Relaxed crystal structures

Mg2In2Se4S (P-3m1), relaxed in HSE06+D3:
{"group": "P-3m1", "cell": {"a": 3.927, "c": 16.024}, "sites": [["Mg", "2d", "1/3", "2/3", 0.0898], ["In", "2d", "1/3", "2/3", 0.6724], ["Se", "2d", "1/3", "2/3", 0.4068], ["Se", "2d", "1/3", "2/3", 0.8265], ["S", "1a", 0, 0, 0]]}

Mg8In7SbSe16S4 (P3m1), relaxed in HSE06+D3:
{"group": "P3m1", "cell": {"a": 7.877, "c": 16.077}, "sites": [["Mg", "1a", 0, 0, 0], ["Mg", "1b", "1/3", "2/3", 0.1796], ["Mg", "3d", 0.501, 0.499, 0.0024], ["Mg", "3d", 0.8344, 0.1656, 0.1807], ["In", "1a", 0, 0, 0.4176], ["In", "3d", 0.5001, 0.4999, 0.4169], ["In", "3d", 0.8325, 0.1675, 0.7623], ["Sb", "1b", "1/3", "2/3", 0.7612], ["Se", "1a", 0, 0, 0.2641], ["Se", "1a", 0, 0, 0.6847], ["Se", "1b", "1/3", "2/3", 0.4955], ["Se", "1b", "1/3", "2/3", 0.9228], ["Se", "3d", 0.5, 0.5, 0.2631], ["Se", "3d", 0.5088, 0.4912, 0.6774], ["Se", "3d", 0.8332, 0.1668, 0.4957], ["Se", "3d", 0.833, 0.167, 0.9163], ["S", "1c", "2/3", "1/3", 0.0904], ["S", "3d", 0.1652, 0.8348, 0.091]]}

Mg7In8SnSe16S4 (P3m1), relaxed in HSE06+D3:
{"group": "P3m1", "cell": {"a": 7.92, "c": 16.077}, "sites": [["Mg", "1a", 0, 0, 0], ["Mg", "3d", 0.5017, 0.4983, 0.0033], ["Mg", "3d", 0.838, 0.162, 0.1807], ["In", "1a", 0, 0, 0.424], ["In", "1b", "1/3", "2/3", 0.7695], ["In", "3d", 0.5022, 0.4978, 0.4263], ["In", "3d", 0.8325, 0.1675, 0.7653], ["Sn", "1b", "1/3", "2/3", 0.1893], ["Se", "1a", 0, 0, 0.2703], ["Se", "1a", 0, 0, 0.6889], ["Se", "1b", "1/3", "2/3", 0.5003], ["Se", "1b", "1/3", "2/3", 0.9238], ["Se", "3d", 0.4983, 0.5017, 0.6885], ["Se", "3d", 0.5104, 0.4896, 0.2724], ["Se", "3d", 0.8323, 0.1677, 0.9189], ["Se", "3d", 0.8347, 0.1653, 0.5042], ["S", "1c", "2/3", "1/3", 0.0948], ["S", "3d", 0.1561, 0.8439, 0.0896]]}

Mg7HgIn8Se16S4 (P3m1), relaxed in HSE06+D3:
{"group": "P3m1", "cell": {"a": 7.898, "c": 16.024}, "sites": [["Mg", "1a", 0, 0, 0], ["Mg", "3d", 0.499, 0.501, 0.0026], ["Mg", "3d", 0.84, 0.16, 0.1742], ["Hg", "1b", "1/3", "2/3", 0.2171], ["In", "1a", 0, 0, 0.4216], ["In", "1b", "1/3", "2/3", 0.7651], ["In", "3d", 0.5024, 0.4976, 0.4215], ["In", "3d", 0.8329, 0.1671, 0.764], ["Se", "1a", 0, 0, 0.2678], ["Se", "1a", 0, 0, 0.686], ["Se", "1b", "1/3", "2/3", 0.4954], ["Se", "1b", "1/3", "2/3", 0.9194], ["Se", "3d", 0.4993, 0.5007, 0.6854], ["Se", "3d", 0.5146, 0.4854, 0.2666], ["Se", "3d", 0.8323, 0.1677, 0.9179], ["Se", "3d", 0.8338, 0.1662, 0.501], ["S", "1c", "2/3", "1/3", 0.0916], ["S", "3d", 0.1616, 0.8384, 0.0895]]}

BiMg8In7Se16S4 (P3m1), relaxed in HSE06+D3:
{"group": "P3m1", "cell": {"a": 7.89, "c": 16.091}, "sites": [["Bi", "1a", 0, 0, 0], ["Mg", "1a", 0, 0, 0.4197], ["Mg", "1b", "1/3", "2/3", 0.2404], ["Mg", "3d", 0.4984, 0.5016, 0.4208], ["Mg", "3d", 0.8322, 0.1678, 0.2427], ["In", "1b", "1/3", "2/3", 0.658], ["In", "3d", 0.5009, 0.4991, 0.0024], ["In", "3d", 0.8333, 0.1667, 0.6565], ["Se", "1a", 0, 0, 0.1661], ["Se", "1a", 0, 0, 0.735], ["Se", "1b", "1/3", "2/3", 0.5048], ["Se", "1b", "1/3", "2/3", 0.925], ["Se", "3d", 0.5002, 0.4998, 0.1562], ["Se", "3d", 0.5003, 0.4997, 0.7353], ["Se", "3d", 0.8223, 0.1777, 0.9164], ["Se", "3d", 0.8332, 0.1668, 0.5029], ["S", "1c", "2/3", "1/3", 0.3302], ["S", "3d", 0.169, 0.831, 0.3316]]}

Mg7CdIn8Se16S4 (P3m1), relaxed in HSE06+D3:
{"group": "P3m1", "cell": {"a": 7.881, "c": 16.05}, "sites": [["Mg", "1a", 0, 0, 0], ["Mg", "3d", 0.5004, 0.4996, 0.0017], ["Mg", "3d", 0.8361, 0.1639, 0.179], ["Cd", "1b", "1/3", "2/3", 0.1897], ["In", "1a", 0, 0, 0.4202], ["In", "1b", "1/3", "2/3", 0.7654], ["In", "3d", 0.501, 0.499, 0.4204], ["In", "3d", 0.8332, 0.1668, 0.7637], ["Se", "1a", 0, 0, 0.2664], ["Se", "1a", 0, 0, 0.6855], ["Se", "1b", "1/3", "2/3", 0.497], ["Se", "1b", "1/3", "2/3", 0.9195], ["Se", "3d", 0.4993, 0.5007, 0.6856], ["Se", "3d", 0.5071, 0.4929, 0.2664], ["Se", "3d", 0.8329, 0.1671, 0.9176], ["Se", "3d", 0.8337, 0.1663, 0.4994], ["S", "1c", "2/3", "1/3", 0.0913], ["S", "3d", 0.1632, 0.8368, 0.09]]}

CaMg7In8Se16S4 (P3m1), relaxed in HSE06+D3:
{"group": "P3m1", "cell": {"a": 7.903, "c": 16.076}, "sites": [["Ca", "1a", 0, 0, 0], ["Mg", "1b", "1/3", "2/3", 0.1781], ["Mg", "3d", 0.4984, 0.5016, 0.9971], ["Mg", "3d", 0.8304, 0.1696, 0.1792], ["In", "1a", 0, 0, 0.4125], ["In", "1b", "1/3", "2/3", 0.7583], ["In", "3d", 0.5003, 0.4997, 0.4163], ["In", "3d", 0.8321, 0.1679, 0.7566], ["Se", "1a", 0, 0, 0.2584], ["Se", "1a", 0, 0, 0.6806], ["Se", "1b", "1/3", "2/3", 0.4936], ["Se", "1b", "1/3", "2/3", 0.9122], ["Se", "3d", 0.499, 0.501, 0.6785], ["Se", "3d", 0.4997, 0.5003, 0.2626], ["Se", "3d", 0.8253, 0.1747, 0.9097], ["Se", "3d", 0.8347, 0.1653, 0.4931], ["S", "1c", "2/3", "1/3", 0.0876], ["S", "3d", 0.1735, 0.8265, 0.0904]]}

Mg8In8OSe16S3 (P-3m1), relaxed in HSE06+D3:
{"group": "P-3m1", "cell": {"a": 7.787, "c": 15.936}, "sites": [["Mg", "2d", "1/3", "2/3", 0.0876], ["Mg", "6i", 0.1557, 0.8443, 0.9159], ["In", "2d", "1/3", "2/3", 0.6802], ["In", "6i", 0.1648, 0.8352, 0.3272], ["O", "1a", 0, 0, 0], ["Se", "2d", "1/3", "2/3", 0.4048], ["Se", "2d", "1/3", "2/3", 0.8339], ["Se", "6i", 0.1671, 0.8329, 0.172], ["Se", "6i", 0.169, 0.831, 0.5934], ["S", "3e", 0.5, 0, 0]]}
